Relaxed structures from a DFT study of interstitial Zn in B4C (Cm)

They can include metastable forms and reference structures, such as a clean host or a free molecule. Learned potentials proposed many of the starting structures, and made any amorphous part.

A periodic cell (B96C24Zn, charge -4), relaxed in DD-RSH-CAM:
121
Lattice="-4.8622 0 8.8409 -8.7521 -5.594 -0.0004 8.7521 -5.594 0.0004" pbc="T T T"
C -7.028 -5.607 0.007
B -0.003 -0.01 0.023
B 0.963 -7.061 0.43
B 0.883 -9.769 0.539
B -3.485 -6.948 0.516
B 5.263 -6.93 0.481
B -3.473 -4.194 0.503
B 0.91 -4.16 0.512
B 5.272 -4.227 0.487
B 0.868 -1.457 0.562
B 2.461 -6.496 1.227
B -1.981 -9.297 1.336
B -1.96 -7.509 1.33
B -0.464 -6.555 1.338
B 2.436 -4.687 1.288
B -1.974 -3.669 1.346
B -1.99 -1.887 1.341
B -0.561 -10.286 1.442
B -4.943 -7.497 1.422
B 3.837 -7.46 1.363
B -6.389 -6.533 1.393
B -6.378 -4.719 1.362
B -0.481 -4.72 1.366
B -4.961 -3.677 1.393
B 3.835 -3.701 1.394
B -0.574 -0.911 1.452
B 1.116 -7.117 2.14
B -3.442 -6.98 2.236
B 5.301 -6.943 2.246
B -3.485 -4.171 2.23
B 5.331 -4.207 2.249
B -7.814 -4.183 2.306
B 1.043 -4.204 2.253
B 0.88 -1.502 2.351
B 1.939 -5.634 2.702
B -2.53 -8.397 2.795
B 0.264 -5.783 2.803
B -6.929 -5.623 2.822
B -2.58 -2.723 2.83
B -4.35 -8.384 2.889
B -8.737 -5.6 2.927
C -3.468 -5.585 2.93
B -4.376 -2.769 2.879
C 1.041 -8.41 3.067
C 5.455 -5.571 3.09
Zn -1.559 -5.091 3.236
C 0.92 -2.912 3.177
B 4.123 -5.578 3.584
B -0.262 -7.916 3.714
B -4.546 -5.6 3.915
B -0.44 -3.365 3.893
C -1.654 -8.435 4.105
C -0.31 -6.452 4.14
C -6.01 -5.583 4.117
C 2.785 -5.591 4.079
C -1.734 -2.611 4.146
B -2.458 -11.142 4.448
C -5.101 -8.373 4.393
B 1.915 -8.377 4.399
C -9.469 -5.551 4.417
C -5.1 -2.777 4.394
B 1.892 -2.805 4.422
B -3.031 -5.635 4.547
B -1.706 -6.998 4.833
B -1.596 -9.728 4.942
B 2.814 -6.956 4.944
B 2.79 -4.216 4.944
B -5.965 -6.944 4.954
B -5.971 -4.22 4.955
B -1.622 -3.945 5.006
B -1.585 -1.339 4.956
B 0.04 -6.383 5.687
B -4.456 -9.283 5.771
B -4.444 -7.509 5.802
B -8.82 -6.455 5.771
B -8.828 -4.656 5.764
B -0.091 -4.474 5.793
B -4.456 -3.649 5.798
B -4.434 -1.872 5.778
B -3.023 -10.248 5.879
B -7.385 -7.457 5.864
B 1.387 -7.439 5.908
B -3.032 -6.553 5.93
B -3.049 -4.577 5.877
B -7.399 -3.663 5.861
B 1.366 -3.654 5.915
B -3.014 -0.86 5.888
B -1.463 -6.966 6.623
B -1.497 -9.726 6.696
B -10.246 -6.966 6.705
B -5.869 -6.959 6.698
B 2.901 -6.951 6.7
B -5.875 -4.193 6.696
B 2.882 -4.215 6.702
B -1.527 -4.102 6.721
B -0.603 -5.517 7.123
B -5.001 -8.404 7.22
B -9.374 -5.555 7.217
B -5 -2.774 7.226
B -6.77 -8.378 7.343
B -2.395 -5.558 7.294
B -6.776 -2.77 7.331
B -11.171 -5.569 7.355
C -1.31 -8.335 7.483
C -5.713 -5.577 7.513
C 3.034 -5.587 7.531
C -1.357 -2.719 7.553
B -2.672 -8.366 7.878
B 1.646 -5.597 7.863
B -7.054 -5.573 7.996
B -2.701 -2.821 7.979
C 0.337 -5.576 8.448
C -3.992 -8.442 8.453
C -8.401 -5.573 8.493
C -4.039 -2.796 8.501
B -9.218 -8.373 8.831
C -7.493 -8.387 8.812
B -0.471 -8.36 8.803
B -4.782 -5.607 8.784
C -3.058 -5.608 8.757
C -7.504 -2.754 8.797

A periodic cell (B96C24Zn, charge -1, net moment 1 μB), relaxed in HSE06:
121
Lattice="-4.8622 0 8.8409 -8.7521 -5.594 -0.0004 8.7521 -5.594 0.0004" pbc="T T T"
B 4.387 -8.353 0.009
B -0.01 -5.613 0.025
Zn -5.433 -5.17 0.072
B -3.49 -6.987 0.518
B 0.865 -7.013 0.544
B 5.253 -6.924 0.526
B -3.441 -4.177 0.536
B 0.859 -4.214 0.528
B 5.234 -4.205 0.504
B 0.873 -9.689 0.582
B 0.705 -1.575 0.552
B -2.007 -9.28 1.333
B -1.999 -7.491 1.35
B -6.397 -6.508 1.333
B 2.371 -4.699 1.349
B -1.968 -3.677 1.349
B -1.982 -1.864 1.334
B -0.576 -10.232 1.437
B 3.822 -7.444 1.449
B 2.373 -6.489 1.361
B 3.792 -3.697 1.422
B -0.585 -0.847 1.407
B -4.954 -7.485 1.459
B -0.575 -6.5 1.462
B -0.567 -4.698 1.452
B -4.932 -3.613 1.545
B -6.439 -4.481 1.554
B 5.313 -4.199 2.246
B 0.875 -9.692 2.325
B -3.434 -6.958 2.272
B 0.94 -7 2.295
B 5.342 -6.94 2.267
B -3.401 -4.191 2.287
B 0.947 -4.174 2.28
B 0.952 -1.407 2.26
B -2.566 -8.38 2.785
B -6.964 -5.551 2.811
B 1.82 -5.587 2.805
B -2.526 -2.773 2.783
B -4.347 -8.39 2.904
B 0.021 -5.588 2.929
B -8.733 -5.546 2.891
B -4.305 -2.751 2.942
C -3.303 -5.576 3.1
C 5.459 -5.566 3.062
C 1.11 -2.788 3.093
C 1.065 -8.328 3.159
B -0.235 -2.815 3.533
B -0.283 -8.398 3.578
B -4.657 -5.589 3.567
B 4.119 -5.579 3.561
C -1.572 -2.822 4.046
C -1.628 -8.38 4.076
C -5.99 -5.599 4.089
C 2.786 -5.593 4.088
C -9.437 -5.573 4.343
B -6.786 -8.397 4.41
C -5.064 -8.39 4.4
B 1.963 -8.373 4.436
B -2.433 -5.593 4.435
C -0.706 -5.594 4.417
B 6.349 -5.591 4.354
C -5.062 -2.789 4.412
B -1.501 -1.442 4.849
B -1.561 -9.746 4.911
B -5.916 -6.961 4.94
B -5.921 -4.227 4.941
B 2.83 -4.233 4.948
B -1.56 -7.031 4.957
B 2.84 -6.948 4.964
B -1.563 -4.157 4.959
B -8.755 -6.499 5.669
B -8.786 -4.676 5.709
B -2.955 -0.951 5.713
B -2.996 -10.302 5.793
B -4.422 -9.295 5.765
B -7.352 -7.485 5.821
B -4.416 -7.496 5.767
B -0.053 -6.491 5.783
B -0.068 -4.684 5.782
B -7.364 -3.687 5.845
B -4.42 -3.706 5.776
B 1.378 -3.705 5.848
B -4.402 -1.917 5.764
B 1.391 -7.466 5.864
B -2.998 -6.499 5.866
B -3 -4.688 5.865
B -1.388 -1.482 6.558
B -1.488 -9.775 6.654
B -5.86 -6.972 6.684
B -1.494 -7.02 6.712
B 2.915 -6.961 6.71
B -5.858 -4.214 6.69
B 2.896 -4.219 6.694
B -1.52 -4.143 6.729
B -11.169 -5.734 7.114
B -9.3 -5.632 7.072
B -4.995 -8.38 7.218
B -0.609 -5.581 7.22
B -4.974 -2.814 7.243
B -6.789 -8.389 7.312
B -2.411 -5.588 7.344
B -6.772 -2.785 7.32
C -1.403 -8.413 7.546
C -5.712 -5.598 7.516
C 3.056 -5.583 7.522
C -1.462 -2.756 7.499
B -7.052 -5.581 7.962
B -2.756 -8.447 8.09
B 1.737 -5.571 8.068
B -2.829 -2.308 8.081
C -11.819 -6.401 8.415
C -4.104 -8.334 8.527
C -8.384 -5.603 8.482
C 0.358 -5.574 8.5
C -4.119 -2.922 8.571
C -7.529 -8.381 8.802
B -13.44 -5.587 8.776
C -3.137 -5.598 8.839
C -7.498 -2.773 8.814
B -0.552 -2.782 8.806

A periodic cell (B96C24Zn, charge -1, net moment 1 μB), relaxed in DD-RSH-CAM:
121
Lattice="-4.8622 0 8.8409 -8.7521 -5.594 -0.0004 8.7521 -5.594 0.0004" pbc="T T T"
B 4.388 -8.354 0.009
B -0.01 -5.614 0.024
Zn -5.432 -5.15 0.066
B -3.489 -6.985 0.515
B 0.861 -7.015 0.545
B 5.256 -6.922 0.525
B -3.44 -4.18 0.536
B 0.862 -4.215 0.527
B 5.23 -4.206 0.505
B 0.702 -1.576 0.549
B 0.877 -9.688 0.581
B -2.009 -9.282 1.332
B -1.997 -7.492 1.348
B -6.4 -6.509 1.33
B 2.373 -4.701 1.349
B -1.979 -1.867 1.333
B -0.576 -10.229 1.435
B 3.824 -7.44 1.448
B 2.371 -6.493 1.362
B -1.968 -3.679 1.35
B 3.788 -3.694 1.423
B -0.588 -0.845 1.406
B -4.954 -7.479 1.456
B -0.577 -6.499 1.463
B -0.566 -4.696 1.452
B -6.439 -4.481 1.56
B -4.933 -3.609 1.55
B 5.311 -4.198 2.248
B 0.874 -9.691 2.327
B -3.431 -6.955 2.271
B 0.938 -7.001 2.297
B 5.346 -6.938 2.267
B -3.402 -4.192 2.289
B 0.951 -4.173 2.281
B 0.949 -1.408 2.259
B -2.566 -8.379 2.786
B -6.966 -5.553 2.813
B 1.82 -5.589 2.807
B -2.525 -2.773 2.785
B -4.348 -8.386 2.905
B 0.021 -5.587 2.932
B -8.736 -5.545 2.891
B -4.305 -2.748 2.945
C -3.301 -5.575 3.101
C 5.46 -5.564 3.062
C 1.111 -2.787 3.092
C 1.065 -8.327 3.161
B -0.234 -2.817 3.534
B -0.283 -8.398 3.58
B -4.656 -5.589 3.565
B 4.12 -5.579 3.562
C -1.572 -2.824 4.045
C -1.628 -8.382 4.075
C -5.99 -5.6 4.087
C 2.786 -5.594 4.088
C -9.438 -5.575 4.339
B -6.785 -8.398 4.409
C -5.064 -8.393 4.398
B 1.963 -8.372 4.435
B -2.434 -5.594 4.434
C -0.707 -5.598 4.416
B 6.349 -5.592 4.352
C -5.062 -2.792 4.411
B -1.504 -1.445 4.848
B -1.56 -9.746 4.91
B -5.914 -6.961 4.937
B -5.924 -4.229 4.941
B 2.827 -4.236 4.949
B -1.565 -7.034 4.959
B 2.843 -6.947 4.964
B -1.561 -4.157 4.959
B -8.757 -6.503 5.667
B -8.784 -4.679 5.707
B -2.957 -0.951 5.713
B -2.995 -10.3 5.792
B -4.423 -9.298 5.766
B -7.35 -7.482 5.82
B -4.415 -7.498 5.765
B -0.055 -6.496 5.784
B -0.066 -4.688 5.781
B -7.367 -3.685 5.846
B -4.421 -3.708 5.777
B 1.375 -3.704 5.849
B -4.401 -1.919 5.765
B 1.392 -7.462 5.864
B -3.001 -6.497 5.867
B -3 -4.684 5.865
B -1.39 -1.485 6.558
B -1.484 -9.775 6.653
B -5.856 -6.97 6.683
B -1.497 -7.021 6.715
B 2.917 -6.959 6.711
B -5.86 -4.215 6.692
B 2.894 -4.22 6.696
B -1.517 -4.141 6.73
B -11.172 -5.736 7.115
B -9.297 -5.635 7.071
B -4.995 -8.38 7.219
B -0.609 -5.582 7.222
B -4.974 -2.815 7.246
B -6.79 -8.386 7.314
B -2.412 -5.585 7.347
B -6.773 -2.782 7.322
C -1.402 -8.415 7.547
C -5.708 -5.598 7.515
C 3.057 -5.582 7.523
C -1.463 -2.757 7.5
B -7.048 -5.58 7.96
B -2.756 -8.445 8.088
B 1.738 -5.569 8.07
B -2.83 -2.308 8.082
C -11.816 -6.401 8.417
C -4.104 -8.334 8.527
C -8.38 -5.604 8.479
C 0.357 -5.574 8.5
C -4.118 -2.925 8.572
C -7.53 -8.384 8.799
B -13.438 -5.586 8.772
C -3.137 -5.602 8.838
C -7.497 -2.776 8.813
B -0.553 -2.781 8.805

A periodic cell (B96C24Zn, charge -1, net moment 1 μB), relaxed in r2SCAN with forces of up to 0.16 eV/Å left:
121
Lattice="-4.8622 0 8.8409 -8.7521 -5.594 -0.0004 8.7521 -5.594 0.0004" pbc="T T T"
B 4.388 -8.35 0.007
B -0.015 -5.616 0.026
Zn -5.436 -5.17 0.072
B -3.489 -6.987 0.517
B 0.864 -7.016 0.545
B 5.254 -6.92 0.525
B -3.444 -4.179 0.537
B 0.856 -4.216 0.529
B 5.232 -4.207 0.505
B 0.871 -9.687 0.582
B 0.704 -1.576 0.552
B -2.005 -9.281 1.332
B -6.392 -6.509 1.338
B -1.966 -3.678 1.349
B -1.978 -1.864 1.335
B -0.578 -10.233 1.436
B -1.996 -7.489 1.35
B 3.822 -7.443 1.446
B 2.375 -6.49 1.363
B 2.373 -4.697 1.35
B 3.789 -3.697 1.421
B -0.586 -0.848 1.409
B -4.954 -7.485 1.458
B -0.576 -6.503 1.464
B -0.571 -4.701 1.454
B -4.933 -3.613 1.541
B -6.436 -4.479 1.554
B 5.312 -4.199 2.247
B 0.874 -9.693 2.324
B -3.434 -6.957 2.271
B 0.94 -7.001 2.296
B 5.342 -6.94 2.266
B -3.403 -4.191 2.287
B 0.945 -4.176 2.282
B 0.952 -1.408 2.26
B -2.565 -8.379 2.785
B -6.961 -5.553 2.81
B 1.82 -5.588 2.807
B -2.527 -2.774 2.784
B -4.348 -8.389 2.902
B 0.02 -5.591 2.928
B -8.732 -5.547 2.888
B -4.306 -2.75 2.94
C -3.304 -5.576 3.1
C 5.457 -5.565 3.063
C 1.107 -2.789 3.092
C 1.064 -8.329 3.16
B -0.235 -2.817 3.536
B -0.282 -8.399 3.582
B -4.654 -5.589 3.57
B 4.12 -5.58 3.563
C -1.571 -2.823 4.045
C -1.625 -8.381 4.075
C -5.986 -5.599 4.088
C 2.788 -5.593 4.087
C -9.433 -5.572 4.339
B -6.787 -8.397 4.41
C -5.061 -8.39 4.396
B 1.963 -8.371 4.435
B -2.434 -5.594 4.434
C -0.702 -5.596 4.414
B 6.349 -5.589 4.353
C -5.058 -2.789 4.41
B -1.502 -1.443 4.848
B -1.559 -9.744 4.912
B -5.915 -6.96 4.939
B -5.921 -4.227 4.941
B 2.829 -4.235 4.949
B -1.562 -7.033 4.959
B 2.842 -6.945 4.966
B -1.561 -4.157 4.959
B -8.753 -6.5 5.67
B -8.782 -4.675 5.712
B -2.956 -0.951 5.71
B -2.995 -10.299 5.793
B -4.419 -9.295 5.767
B -7.353 -7.484 5.821
B -4.414 -7.495 5.768
B -0.05 -6.494 5.786
B -0.064 -4.685 5.785
B -7.365 -3.686 5.845
B -4.417 -3.706 5.78
B 1.376 -3.705 5.848
B -4.399 -1.916 5.769
B 1.392 -7.464 5.863
B -2.999 -6.499 5.865
B -3.001 -4.686 5.864
B -1.387 -1.485 6.557
B -1.485 -9.773 6.654
B -5.86 -6.971 6.684
B -1.496 -7.019 6.713
B 2.915 -6.96 6.712
B -5.86 -4.214 6.691
B 2.895 -4.219 6.695
B -1.519 -4.143 6.729
B -11.169 -5.734 7.113
B -9.302 -5.633 7.073
B -4.995 -8.38 7.218
B -0.611 -5.582 7.221
B -4.976 -2.815 7.246
B -6.79 -8.389 7.31
B -2.413 -5.586 7.343
B -6.774 -2.783 7.318
C -1.404 -8.412 7.546
C -5.716 -5.598 7.516
C 3.054 -5.583 7.524
C -1.469 -2.758 7.502
B -7.055 -5.579 7.964
B -2.755 -8.448 8.088
B 1.734 -5.57 8.064
B -2.834 -2.304 8.083
C -11.822 -6.394 8.415
C -4.102 -8.335 8.526
C -8.384 -5.605 8.484
C 0.36 -5.573 8.498
C -4.12 -2.926 8.572
C -7.527 -8.382 8.797
B -13.44 -5.584 8.777
C -3.135 -5.599 8.835
C -7.495 -2.775 8.81
B -0.555 -2.783 8.805
